Relaxed structures: P63/mcm Sc5Si3(10-10) on Im-3m W(100)

2 cells of Sc5Si3(10-10) on 9 of W(100), with [1-21-3] along [001]; the film is strained by +1.9% and −4.1% in the plane and +0.5% along its normal. The learned potential PET-MAD placed the film on the substrate, for up to three pairs of terminations. DFT then relaxed up to 6 Å on each side of the interface, with the rest of the substrate held and the rest of the film rigid, and the same atoms of each slab alone.

The interface (40 Sc, 24 Si and 72 W atoms), relaxed in r2SCAN+rVV10:
136
Lattice="-9.4765 0 0 -3.1589 -9.4765 0 0 0 38.4" pbc="T T F"
W -11.05 -7.898 7.023
W -7.891 -7.898 7.023
W -4.732 -7.898 7.023
W -11.05 -4.739 7.023
W -7.891 -4.739 7.023
W -4.732 -4.739 7.023
W -7.891 -1.58 7.023
W -4.732 -1.58 7.023
W -1.573 -1.58 7.023
W -9.474 -6.317 8.418
W -6.315 -6.317 8.418
W -3.156 -6.317 8.418
W -9.474 -3.158 8.418
W -6.315 -3.158 8.418
W -3.156 -3.158 8.418
W -9.474 0.001 8.418
W -6.315 0.001 8.418
W -3.156 0.001 8.418
W -11.056 -7.897 10.068
W -7.897 -7.897 10.068
W -4.738 -7.897 10.068
W -7.897 -4.738 10.068
W -4.738 -4.738 10.068
W -1.579 -4.738 10.068
W -7.897 -1.579 10.068
W -4.738 -1.579 10.068
W -1.579 -1.579 10.068
W -9.477 -6.318 11.612
W -6.318 -6.318 11.612
W -3.159 -6.318 11.612
W -9.477 -3.159 11.612
W -6.318 -3.159 11.612
W -3.159 -3.159 11.612
W -6.318 0 11.612
W -3.159 0 11.612
W 0 0 11.612
W -11.055 -7.895 13.204
W -7.896 -7.896 13.208
W -4.742 -7.898 13.211
W -7.895 -4.736 13.213
W -4.74 -4.739 13.213
W -1.58 -4.738 13.211
W -7.894 -1.577 13.211
W -4.739 -1.579 13.208
W -1.581 -1.581 13.204
W -3.159 -9.476 14.743
W -9.47 -9.47 14.76
W -9.48 -6.318 14.773
W -6.323 -6.318 14.77
W -3.159 -6.319 14.765
W -9.477 -3.156 14.765
W -6.313 -3.157 14.77
W -3.156 -3.156 14.773
W -3.167 -0.005 14.76
W -4.756 -7.9 16.346
W -7.881 -1.573 16.345
W -11.054 -7.878 16.361
W -7.888 -7.884 16.388
W -7.908 -4.74 16.371
W -4.728 -4.733 16.371
W -1.58 -4.737 16.379
W -4.748 -1.589 16.388
W -1.584 -1.595 16.361
W -3.16 -9.474 17.771
W -9.472 -9.42 17.875
W -6.227 -6.266 17.915
W -3.245 -6.272 17.911
W -9.516 -6.239 17.932
W -9.392 -3.2 17.912
W -6.41 -3.207 17.915
W -3.122 -3.235 17.933
W -3.166 -0.052 17.875
Si -4.736 -8.166 19.291
Si -7.881 -4.783 19.279
Si -4.757 -4.69 19.282
Si -7.902 -1.306 19.288
Sc -11.313 -7.839 19.602
Sc -7.686 -7.675 19.629
Sc -4.953 -1.793 19.629
Sc -1.326 -1.632 19.602
Sc -9.542 -5.414 21.211
Sc -3.1 -4.046 21.215
Sc -9.475 -9.062 21.448
Sc -3.165 -0.4 21.447
Sc -4.635 -6.904 21.686
Sc -6.322 -4.731 21.652
Sc -8.004 -2.553 21.692
Sc -3.164 -9.468 21.943
Si -7.444 -7.365 22.317
Si -11.466 -6.928 22.253
Si -1.175 -2.533 22.254
Si -5.196 -2.096 22.317
Si -4.322 -4.934 23.695
Si -8.32 -4.525 23.695
Si -5.191 -9.133 23.765
Si -7.452 -0.324 23.765
Sc -1.583 -4.73 24.061
Sc -7.901 -9.467 24.248
Sc -9.478 -7.104 24.17
Sc -3.163 -2.353 24.171
Sc -3.188 -7.703 24.759
Sc -6.293 -6.497 24.759
Sc -6.347 -2.965 24.759
Sc -9.452 -1.758 24.759
Sc -5.475 -9.445 26.424
Si -8.003 -7.788 26.423
Si -10.958 -6.406 26.423
Sc -4.007 -4.752 26.423
Sc -8.634 -4.707 26.424
Si -1.686 -3.05 26.423
Si -4.641 -1.668 26.423
Sc -7.166 -0.013 26.423
Sc -3.172 -7.687 28.082
Sc -6.308 -6.51 28.08
Sc -6.331 -2.949 28.082
Sc -9.466 -1.771 28.08
Sc -7.902 -9.468 28.7
Sc -9.479 -7.097 28.709
Sc -1.585 -4.73 28.7
Sc -3.161 -2.359 28.709
Si -5.179 -9.21 29.072
Si -4.306 -4.985 29.073
Si -8.338 -4.472 29.072
Si -7.465 -0.247 29.073
Si -7.47 -7.374 30.734
Si -11.483 -6.829 30.733
Si -1.152 -2.635 30.734
Si -5.165 -2.09 30.733
Sc -3.163 -9.47 30.893
Sc -4.742 -7.101 30.909
Sc -6.322 -4.732 30.893
Sc -7.901 -2.363 30.909
Sc -9.546 -8.917 31.428
Sc -9.409 -5.277 31.43
Sc -3.229 -4.179 31.428
Sc -3.091 -0.539 31.43

The strained slab of P63/mcm Sc5Si3(10-10) alone (40 Sc and 24 Si atoms), relaxed in r2SCAN+rVV10:
64
Lattice="-9.4765 0 0 -3.1589 -9.4765 0 0 0 25.6" pbc="T T F"
Sc -2.647 -7.329 6.815
Sc -6.845 -6.849 6.815
Sc -5.806 -2.591 6.815
Sc -10.004 -2.111 6.815
Si -4.789 -8.874 6.945
Si -4.704 -5.304 6.944
Si -7.948 -4.136 6.945
Si -7.862 -0.566 6.944
Sc -9.497 -8.863 8.662
Sc -9.472 -5.316 8.662
Sc -3.18 -4.125 8.662
Sc -3.154 -0.578 8.662
Sc -3.166 -9.458 9.177
Sc -4.747 -7.09 9.191
Sc -6.325 -4.72 9.177
Sc -7.905 -2.352 9.191
Si -7.485 -7.345 9.449
Si -11.485 -6.834 9.449
Si -1.167 -2.606 9.449
Si -5.167 -2.095 9.449
Si -5.183 -9.203 11.065
Si -4.309 -4.978 11.064
Si -8.341 -4.464 11.065
Si -7.468 -0.24 11.064
Sc -7.904 -9.458 11.445
Sc -9.485 -7.089 11.446
Sc -1.587 -4.719 11.445
Sc -3.167 -2.351 11.446
Sc -3.193 -7.694 12.066
Sc -6.298 -6.487 12.066
Sc -6.352 -2.956 12.066
Sc -9.457 -1.749 12.066
Sc -5.48 -9.436 13.731
Si -8.008 -7.779 13.73
Si -10.963 -6.397 13.73
Sc -8.639 -4.698 13.731
Sc -4.012 -4.743 13.73
Si -1.69 -3.041 13.73
Si -4.645 -1.658 13.73
Sc -7.17 -0.004 13.73
Sc -3.177 -7.678 15.389
Sc -6.312 -6.501 15.387
Sc -6.336 -2.94 15.389
Sc -9.471 -1.762 15.387
Sc -7.907 -9.459 16.007
Sc -9.483 -7.088 16.016
Sc -1.589 -4.721 16.007
Sc -3.166 -2.35 16.016
Si -5.184 -9.201 16.379
Si -4.311 -4.976 16.38
Si -8.343 -4.463 16.379
Si -7.469 -0.238 16.38
Si -7.474 -7.365 18.041
Si -11.488 -6.819 18.04
Si -1.157 -2.626 18.041
Si -5.17 -2.081 18.04
Sc -3.168 -9.461 18.2
Sc -4.747 -7.092 18.216
Sc -6.327 -4.723 18.2
Sc -7.905 -2.354 18.216
Sc -9.551 -8.908 18.735
Sc -9.413 -5.268 18.737
Sc -3.233 -4.17 18.735
Sc -3.096 -0.53 18.737

The interface (40 Sc, 24 Si and 72 W atoms), relaxed in r2SCAN+rVV10:
136
Lattice="-9.4765 0 0 -3.1589 -9.4765 0 0 0 38.4" pbc="T T F"
W -11.05 -7.898 6.834
W -7.891 -7.898 6.834
W -4.732 -7.898 6.834
W -11.05 -4.739 6.834
W -7.891 -4.739 6.834
W -4.732 -4.739 6.834
W -7.891 -1.58 6.834
W -4.732 -1.58 6.834
W -1.573 -1.58 6.834
W -9.474 -6.317 8.229
W -6.315 -6.317 8.229
W -3.156 -6.317 8.229
W -9.474 -3.158 8.229
W -6.315 -3.158 8.229
W -3.156 -3.158 8.229
W -9.474 0.001 8.229
W -6.315 0.001 8.229
W -3.156 0.001 8.229
W -11.056 -7.897 9.879
W -7.897 -7.897 9.879
W -4.738 -7.897 9.879
W -7.897 -4.738 9.879
W -4.738 -4.738 9.879
W -1.579 -4.738 9.879
W -7.897 -1.579 9.879
W -4.738 -1.579 9.879
W -1.579 -1.579 9.879
W -9.477 -6.318 11.423
W -6.318 -6.318 11.423
W -3.159 -6.318 11.423
W -9.477 -3.159 11.423
W -6.318 -3.159 11.423
W -3.159 -3.159 11.423
W -6.318 0 11.423
W -3.159 0 11.423
W 0 0 11.423
W -11.059 -7.902 13.013
W -7.895 -7.892 13.013
W -4.738 -7.897 13.023
W -7.894 -4.732 13.028
W -4.737 -4.734 13.028
W -1.579 -4.737 13.02
W -7.9 -1.585 13.028
W -4.738 -1.58 13.02
W -1.581 -1.584 13.028
W -6.317 -9.472 14.565
W -9.479 -6.313 14.553
W -6.313 -6.31 14.58
W -3.16 -6.322 14.565
W -9.479 -3.158 14.594
W -6.315 -3.16 14.594
W -3.159 -3.159 14.576
W -6.315 -0.004 14.553
W -0.004 -0.007 14.58
W -11.064 -7.937 16.147
W -7.889 -7.856 16.147
W -4.738 -7.897 16.193
W -11.06 -4.755 16.183
W -7.891 -4.718 16.194
W -4.729 -4.74 16.197
W -7.903 -1.598 16.194
W -4.734 -1.562 16.183
W -1.589 -1.577 16.196
W -9.456 -9.431 17.619
W -9.497 -6.362 17.619
W -6.341 -9.376 17.667
W -3.135 -6.417 17.668
W -3.159 -3.159 17.671
W -6.307 -6.231 17.764
W -6.314 -3.203 17.776
W -9.48 -3.114 17.776
W -9.487 -0.086 17.764
Si -8.164 -4.869 19.113
Si -4.538 -4.884 19.095
Si -7.629 -1.448 19.113
Si -1.779 -1.433 19.095
Sc -11.046 -8.1 19.565
Sc -4.74 -7.897 19.582
Sc -7.91 -7.694 19.566
Sc -10.963 -5.109 19.566
Sc -4.828 -1.208 19.566
Sc -3.159 -3.159 20.609
Sc -6.391 -3.761 20.711
Sc -9.401 -2.556 20.71
Sc -4.02 -5.712 22.003
Sc -2.291 -0.608 22.006
Sc -8.585 -5.617 22.066
Sc -7.204 -0.698 22.063
Si -7.957 -8.793 22.155
Si -10.988 -7.002 22.154
Si -1.519 -4.247 22.239
Si -4.795 -2.067 22.239
Sc -3.178 -8.487 23.705
Sc -6.292 -7.307 23.706
Sc -6.335 -3.722 23.812
Sc -9.453 -2.595 23.813
Sc -3.156 -3.158 24.223
Sc -9.472 -7.896 24.332
Sc -11.066 -5.574 24.534
Sc -4.722 -0.743 24.534
Si -4.294 -5.776 24.784
Si -8.336 -5.279 24.788
Si -7.452 -1.038 24.784
Si -2.018 -0.541 24.788
Si -7.448 -8.147 26.249
Si -11.495 -7.647 26.246
Si -10.607 -3.408 26.249
Si -5.178 -2.909 26.246
Sc -4.736 -7.895 26.661
Sc -6.316 -5.527 26.666
Sc -7.894 -3.157 26.661
Sc -9.475 -0.788 26.666
Sc -9.507 -6.13 27.255
Sc -3.121 -4.924 27.254
Sc -3.189 -1.392 27.255
Sc -6.28 -0.186 27.254
Sc -11.779 -7.876 28.925
Sc -7.168 -7.915 28.928
Si -4.802 -6.181 28.924
Si -7.829 -4.876 28.925
Sc -10.326 -3.177 28.928
Sc -5.461 -3.138 28.925
Si -7.961 -1.443 28.924
Si -1.511 -0.137 28.925
Sc -9.511 -6.154 30.74
Sc -3.116 -4.908 30.735
Sc -3.193 -1.416 30.74
Sc -6.275 -0.169 30.735
Sc -4.733 -7.897 31.117
Sc -7.892 -3.159 31.117
Sc -6.315 -5.531 31.165
Sc -9.474 -0.793 31.165
Si -7.388 -8.031 31.595
Si -11.555 -7.77 31.593
Si -10.547 -3.293 31.595
Si -5.237 -3.032 31.593

The strained slab of P63/mcm Sc5Si3(10-10) alone (40 Sc and 24 Si atoms), relaxed in r2SCAN+rVV10:
64
Lattice="-9.4765 0 0 -3.1589 -9.4765 0 0 0 25.6" pbc="T T F"
Si -4.212 -5.651 6.708
Si -8.412 -5.407 6.708
Si -7.371 -0.913 6.707
Si -2.094 -0.669 6.708
Sc -9.472 -7.898 7.121
Sc -3.154 -3.16 7.122
Sc -11.05 -5.527 7.242
Sc -4.732 -0.789 7.241
Sc -3.198 -8.531 7.583
Sc -6.269 -7.264 7.583
Sc -6.357 -3.793 7.583
Sc -9.427 -2.526 7.584
Si -7.986 -8.54 9.382
Si -10.957 -7.254 9.381
Sc -4.042 -5.555 9.376
Sc -8.583 -5.502 9.377
Si -1.668 -3.802 9.382
Si -4.64 -2.516 9.381
Sc -7.201 -0.817 9.376
Sc -2.265 -0.764 9.377
Sc -3.181 -8.501 11.041
Sc -6.286 -7.294 11.041
Sc -6.34 -3.763 11.041
Sc -9.444 -2.555 11.041
Sc -9.471 -7.897 11.649
Sc -11.051 -5.528 11.606
Sc -3.153 -3.159 11.649
Sc -4.733 -0.79 11.606
Si -4.292 -5.776 12.067
Si -8.334 -5.279 12.071
Si -7.451 -1.038 12.067
Si -2.017 -0.541 12.071
Si -7.447 -8.147 13.533
Si -11.494 -7.648 13.53
Si -10.605 -3.409 13.533
Si -5.176 -2.909 13.53
Sc -4.734 -7.896 13.944
Sc -6.314 -5.527 13.95
Sc -7.893 -3.157 13.944
Sc -9.473 -0.788 13.95
Sc -9.505 -6.13 14.538
Sc -3.119 -4.925 14.538
Sc -3.187 -1.392 14.538
Sc -6.278 -0.186 14.538
Sc -11.777 -7.876 16.209
Sc -7.166 -7.915 16.212
Si -4.8 -6.181 16.207
Si -7.827 -4.876 16.209
Sc -10.325 -3.177 16.212
Sc -5.459 -3.138 16.209
Si -7.959 -1.443 16.207
Si -1.51 -0.138 16.209
Sc -9.509 -6.154 18.024
Sc -3.114 -4.908 18.018
Sc -3.192 -1.416 18.024
Sc -6.273 -0.17 18.018
Sc -4.731 -7.898 18.401
Sc -6.313 -5.531 18.448
Sc -7.89 -3.159 18.401
Sc -9.472 -0.793 18.448
Si -7.386 -8.031 18.879
Si -11.554 -7.77 18.877
Si -10.545 -3.293 18.879
Si -5.236 -3.032 18.877

The interface (40 Sc, 24 Si and 72 W atoms), relaxed in r2SCAN+rVV10:
136
Lattice="-9.4765 0 0 -3.1589 -9.4765 0 0 0 38.4" pbc="T T F"
W -11.05 -7.898 6.878
W -7.891 -7.898 6.878
W -4.732 -7.898 6.878
W -11.05 -4.739 6.878
W -7.891 -4.739 6.878
W -4.732 -4.739 6.878
W -7.891 -1.58 6.878
W -4.732 -1.58 6.878
W -1.573 -1.58 6.878
W -9.474 -6.317 8.273
W -6.315 -6.317 8.273
W -3.156 -6.317 8.273
W -9.474 -3.158 8.273
W -6.315 -3.158 8.273
W -3.156 -3.158 8.273
W -9.474 0.001 8.273
W -6.315 0.001 8.273
W -3.156 0.001 8.273
W -11.056 -7.897 9.924
W -7.897 -7.897 9.924
W -4.738 -7.897 9.924
W -7.897 -4.738 9.924
W -4.738 -4.738 9.924
W -1.579 -4.738 9.924
W -7.897 -1.579 9.924
W -4.738 -1.579 9.924
W -1.579 -1.579 9.924
W -9.477 -6.318 11.467
W -6.318 -6.318 11.467
W -3.159 -6.318 11.467
W -9.477 -3.159 11.467
W -6.318 -3.159 11.467
W -3.159 -3.159 11.467
W -6.318 0 11.467
W -3.159 0 11.467
W 0 0 11.467
W -4.742 -7.908 13.043
W -4.735 -4.727 13.043
W -11.051 -7.908 13.055
W -7.9 -7.895 13.064
W -11.054 -4.74 13.064
W -7.902 -4.727 13.054
W -7.897 -1.579 13.065
W -4.735 -1.569 13.07
W -1.583 -1.589 13.07
W -9.477 -6.318 14.631
W -6.324 -6.304 14.585
W -3.152 -6.331 14.585
W -3.148 -3.152 14.638
W -6.316 -3.126 14.604
W -9.478 -0.032 14.605
W -3.17 -0.005 14.639
W -9.467 -9.46 14.655
W -9.486 -3.174 14.654
W -4.761 -7.919 16.134
W -4.716 -4.715 16.133
W -11.077 -7.928 16.2
W -7.875 -4.706 16.196
W -7.897 -1.578 16.247
W -7.88 -7.839 16.273
W -1.598 -4.795 16.271
W -1.603 -1.639 16.288
W -4.715 -1.518 16.289
W -3.293 -6.558 17.668
W -9.476 -6.313 17.731
W -6.184 -6.075 17.668
W -6.279 -3.023 17.671
W -9.517 -0.134 17.673
W -9.533 -9.286 17.84
W -6.179 -9.307 17.839
W -9.419 -3.35 17.834
W -3.295 -3.326 17.837
Sc -7.679 -7.325 19.573
Sc -1.802 -5.31 19.573
Sc -1.585 -1.928 19.563
Sc -4.723 -1.238 19.559
Sc -7.899 -1.585 19.737
Sc -2.907 -8.463 20.087
Sc -4.739 -6.329 20.142
Sc -6.539 -4.165 20.087
Si -9.729 -8.7 20.447
Si -9.202 -3.976 20.425
Si -5.792 -9.063 20.505
Si -3.671 -3.574 20.506
Si -2.707 -6.526 22.047
Si -6.764 -6.103 22.047
Si -5.936 -1.774 21.992
Si -9.861 -1.363 21.995
Sc -9.475 -6.321 22.189
Sc -7.856 -8.688 22.479
Sc -1.602 -3.938 22.474
Sc -3.158 -1.58 22.465
Sc -11.061 -9.278 22.992
Sc -4.713 -8.106 22.964
Sc -4.752 -4.531 22.963
Sc -7.886 -3.355 22.985
Si -6.415 -9.375 24.685
Si -9.37 -7.993 24.685
Sc -7.046 -6.294 24.686
Sc -2.419 -6.339 24.685
Si -9.574 -4.637 24.685
Si -3.053 -3.255 24.685
Sc -5.578 -1.601 24.685
Sc -0.729 -1.556 24.686
Sc -11.076 -9.29 26.349
Sc -4.705 -8.085 26.349
Sc -4.758 -4.552 26.349
Sc -7.864 -3.347 26.349
Sc -7.893 -8.686 26.96
Sc -9.471 -6.316 26.965
Sc -1.575 -3.948 26.96
Sc -3.153 -1.578 26.965
Si -2.708 -6.566 27.343
Si -6.756 -6.071 27.345
Si -5.867 -1.827 27.343
Si -9.915 -1.333 27.345
Si -5.884 -8.947 28.902
Si -9.9 -8.427 28.898
Si -9.043 -4.209 28.902
Si -3.582 -3.688 28.898
Sc -3.156 -8.686 29.234
Sc -4.732 -6.316 29.214
Sc -6.315 -3.948 29.234
Sc -7.891 -1.578 29.214
Sc -7.896 -6.917 29.805
Sc -11.046 -5.72 29.805
Sc -1.578 -2.179 29.805
Sc -4.728 -0.982 29.805
Si -3.171 -6.895 31.45
Si -6.296 -5.736 31.447
Si -6.329 -2.157 31.45
Si -9.455 -0.998 31.447
Sc -10.492 -8.829 31.552
Sc -5.3 -8.531 31.552
Sc -4.174 -4.09 31.552
Sc -8.459 -3.793 31.552

The strained slab of P63/mcm Sc5Si3(10-10) alone (40 Sc and 24 Si atoms), relaxed in r2SCAN+rVV10:
64
Lattice="-9.4765 0 0 -3.1589 -9.4765 0 0 0 25.6" pbc="T T F"
Sc -7.824 -6.875 6.859
Sc -11.119 -5.754 6.858
Sc -1.506 -2.136 6.859
Sc -4.801 -1.016 6.858
Sc -3.153 -8.684 7.328
Sc -6.31 -3.944 7.328
Sc -4.734 -6.316 7.386
Sc -7.892 -1.577 7.385
Si -5.89 -8.969 7.516
Si -9.892 -8.399 7.517
Si -9.048 -4.231 7.516
Si -3.574 -3.661 7.517
Si -2.719 -6.586 9.211
Si -6.748 -6.039 9.212
Si -5.878 -1.847 9.211
Si -9.906 -1.302 9.212
Sc -7.89 -8.681 9.543
Sc -1.573 -3.943 9.544
Sc -9.472 -6.314 9.582
Sc -3.154 -1.576 9.581
Sc -11.068 -9.271 10.2
Sc -4.715 -8.095 10.2
Sc -4.75 -4.532 10.2
Sc -7.874 -3.357 10.2
Si -6.415 -9.373 11.871
Si -9.37 -7.99 11.87
Sc -7.046 -6.291 11.872
Sc -2.419 -6.336 11.87
Si -9.574 -4.634 11.871
Si -3.053 -3.252 11.87
Sc -5.578 -1.598 11.87
Sc -0.728 -1.553 11.872
Sc -11.075 -9.287 13.535
Sc -4.705 -8.082 13.534
Sc -4.758 -4.549 13.535
Sc -7.864 -3.344 13.534
Sc -7.893 -8.684 14.146
Sc -1.575 -3.945 14.146
Sc -9.471 -6.314 14.15
Sc -3.153 -1.575 14.15
Si -2.708 -6.563 14.529
Si -6.756 -6.069 14.53
Si -5.867 -1.825 14.529
Si -9.915 -1.331 14.53
Si -5.883 -8.944 16.088
Si -9.899 -8.424 16.084
Si -9.042 -4.206 16.088
Si -3.582 -3.686 16.084
Sc -3.156 -8.684 16.419
Sc -4.732 -6.313 16.399
Sc -6.314 -3.945 16.419
Sc -7.891 -1.575 16.399
Sc -7.896 -6.914 16.99
Sc -11.045 -5.717 16.991
Sc -1.578 -2.176 16.99
Sc -4.728 -0.979 16.991
Si -3.17 -6.893 18.635
Si -6.296 -5.733 18.632
Si -6.329 -2.154 18.635
Si -9.455 -0.995 18.632
Sc -10.492 -8.826 18.737
Sc -5.3 -8.528 18.738
Sc -4.174 -4.088 18.737
Sc -8.459 -3.79 18.738
